Relaxed crystal structures

K2Na2BeP2 (R-3m), relaxed in r2SCAN:
{"group": "R-3m", "cell": {"a": 5.133, "c": 25.63}, "sites": [["Be", "3a", 0, 0, 0], ["P", "6c", 0, 0, 0.0771], ["K", "6c", 0, 0, 0.2081], ["Na", "6c", 0, 0, 0.38]]}

K4BeP2 (R-3m), relaxed in r2SCAN:
{"group": "R-3m", "cell": {"a": 5.564, "c": 25.145}, "sites": [["Be", "3a", 0, 0, 0], ["P", "6c", 0, 0, 0.0789], ["K", "6c", 0, 0, 0.2084], ["K", "6c", 0, 0, 0.3766]]}

K2Na2BeP2 (R-3m), relaxed in r2SCAN:
{"group": "R-3m", "cell": {"a": 5.374, "c": 23.18}, "sites": [["Be", "3a", 0, 0, 0], ["P", "6c", 0, 0, 0.0853], ["Na", "6c", 0, 0, 0.2067], ["K", "6c", 0, 0, 0.3827]]}

K2Na2BeP2 (C2/m), relaxed in r2SCAN:
{"group": "C2/m", "cell": {"a": 10.088, "b": 5.15, "c": 9.355, "beta": 125.13}, "sites": [["Be", "2a", 0, 0, 0], ["P", "4i", -0.0003, 0, 0.2122], ["K", "4i", 0.234, 0, 0.6442], ["Na", "4i", 0.3467, 0, 0.1085]]}

Na2LiP7 (P-1), relaxed in r2SCAN:
{"group": "P-1", "cell": {"a": 9.178, "b": 6.662, "c": 8.038, "alpha": 83.54, "beta": 84.44, "gamma": 88.19}, "sites": [["P", "2i", 0.3262, 0.4297, 0.2987], ["P", "2i", 0.4067, 0.2776, 0.0783], ["P", "2i", 0.0998, 0.5015, 0.2422], ["P", "2i", 0.2928, 0.1739, 0.4933], ["P", "2i", 0.2379, 0.0622, 0.0851], ["P", "2i", 0.0339, 0.2093, 0.1963], ["P", "2i", 0.164, -0.0108, 0.3651], ["Na", "2i", 0.4801, 0.8557, 0.2799], ["Na", "2i", 0.261, 0.6728, 0.9275], ["Li", "2i", 0.0289, 0.291, 0.5393]]}

KNaLiP7 (P-1), relaxed in r2SCAN:
{"group": "P-1", "cell": {"a": 9.464, "b": 6.759, "c": 8.453, "alpha": 68.96, "beta": 81.38, "gamma": 75.83}, "sites": [["P", "2i", 0.319, 0.3651, 0.3186], ["P", "2i", 0.4008, 0.2803, 0.0899], ["P", "2i", 0.0959, 0.5332, 0.2513], ["P", "2i", 0.2881, 0.0511, 0.5075], ["P", "2i", 0.2338, 0.1164, 0.0868], ["P", "2i", 0.0282, 0.2852, 0.1956], ["P", "2i", 0.1574, -0.0291, 0.3635], ["K", "2i", 0.5268, 0.7554, 0.2955], ["Na", "2i", 0.2513, 0.758, 0.9217], ["Li", "2i", 0.0318, 0.2695, 0.5444]]}

Na2LiP7 (P-1), relaxed in r2SCAN:
{"group": "P-1", "cell": {"a": 9.524, "b": 6.62, "c": 7.821, "alpha": 73.85, "beta": 83.27, "gamma": 82.14}, "sites": [["P", "2i", 0.3251, 0.3882, 0.3119], ["P", "2i", 0.4039, 0.2768, 0.0746], ["P", "2i", 0.108, 0.5159, 0.244], ["P", "2i", 0.2886, 0.09, 0.5146], ["P", "2i", 0.2378, 0.0883, 0.0755], ["P", "2i", 0.04, 0.246, 0.1903], ["P", "2i", 0.162, -0.0351, 0.3689], ["Na", "2i", 0.4804, 0.8184, 0.2942], ["Na", "2i", 0.2648, 0.7345, 0.8989], ["Li", "2i", 0.0388, 0.2762, 0.5557]]}

KNaLiP7 (P212121), relaxed in r2SCAN:
{"group": "P2_12_12_1", "cell": {"a": 12.399, "b": 10.93, "c": 7.584}, "sites": [["P", "4a", 0.9491, 0.0965, -0.0067], ["P", "4a", 0.9805, 0.0212, 0.7296], ["P", "4a", 0.109, 0.1322, 0.1031], ["P", "4a", 0.9079, 0.9346, 0.1449], ["P", "4a", 0.0955, 0.886, 0.8083], ["P", "4a", 0.182, 0.9591, 0.0439], ["P", "4a", 0.0459, 0.8227, 0.0799], ["Li", "4a", 0.9991, 0.0773, 0.3868], ["Na", "4a", 0.7683, 0.1872, 0.8022], ["K", "4a", 0.1649, 0.2602, 0.7167]]}

KNaLiP7 (P212121), relaxed in r2SCAN:
{"group": "P2_12_12_1", "cell": {"a": 10.947, "b": 10.758, "c": 8.285}, "sites": [["P", "4a", 0.9223, 0.0876, -0.0164], ["P", "4a", 0.9659, 0.0176, 0.7424], ["P", "4a", 0.1024, 0.1374, 0.0789], ["P", "4a", 0.8886, 0.9186, 0.1244], ["P", "4a", 0.1015, 0.8857, 0.8129], ["P", "4a", 0.1972, 0.9689, 0.025], ["P", "4a", 0.0499, 0.8178, 0.06], ["Na", "4a", 1.0267, 0.0454, 0.3964], ["Li", "4a", 0.76, 0.2075, 0.8055], ["K", "4a", 0.1885, 0.2628, 0.7358]]}

KNaLiP7 (Pbca), relaxed in r2SCAN:
{"group": "Pbca", "cell": {"a": 9.06, "b": 10.086, "c": 23.32}, "sites": [["P", "8c", 0.9189, 0.4315, 0.091], ["P", "8c", 0.0329, 0.2767, 0.0466], ["P", "8c", 0.9553, 0.3632, 0.1791], ["P", "8c", 0.8843, 0.1571, 0.1762], ["P", "8c", 0.2217, 0.2197, 0.1077], ["P", "8c", 0.1951, 0.3368, 0.1838], ["P", "8c", 0.0092, 0.0963, 0.1027], ["K", "8c", 0.1041, 0.265, 0.407], ["Na", "8c", 0.3445, 0.5672, 0.2383], ["Li", "8c", 0.1898, 0.4844, 0.0967]]}

KNaLiP7 (Pbca), relaxed in r2SCAN:
{"group": "Pbca", "cell": {"a": 9.192, "b": 9.892, "c": 21.245}, "sites": [["P", "8c", 0.8884, 0.4123, 0.0747], ["P", "8c", 0.9675, 0.2326, 0.0304], ["P", "8c", 0.9663, 0.3766, 0.171], ["P", "8c", 0.8835, 0.1738, 0.1894], ["P", "8c", 0.1759, 0.18, 0.0846], ["P", "8c", 0.1975, 0.3343, 0.1549], ["P", "8c", 0.9643, 0.0751, 0.1069], ["K", "8c", 0.0706, 0.2462, 0.381], ["Na", "8c", 0.3323, 0.5606, 0.2259], ["Li", "8c", 0.1611, 0.4669, 0.0482]]}
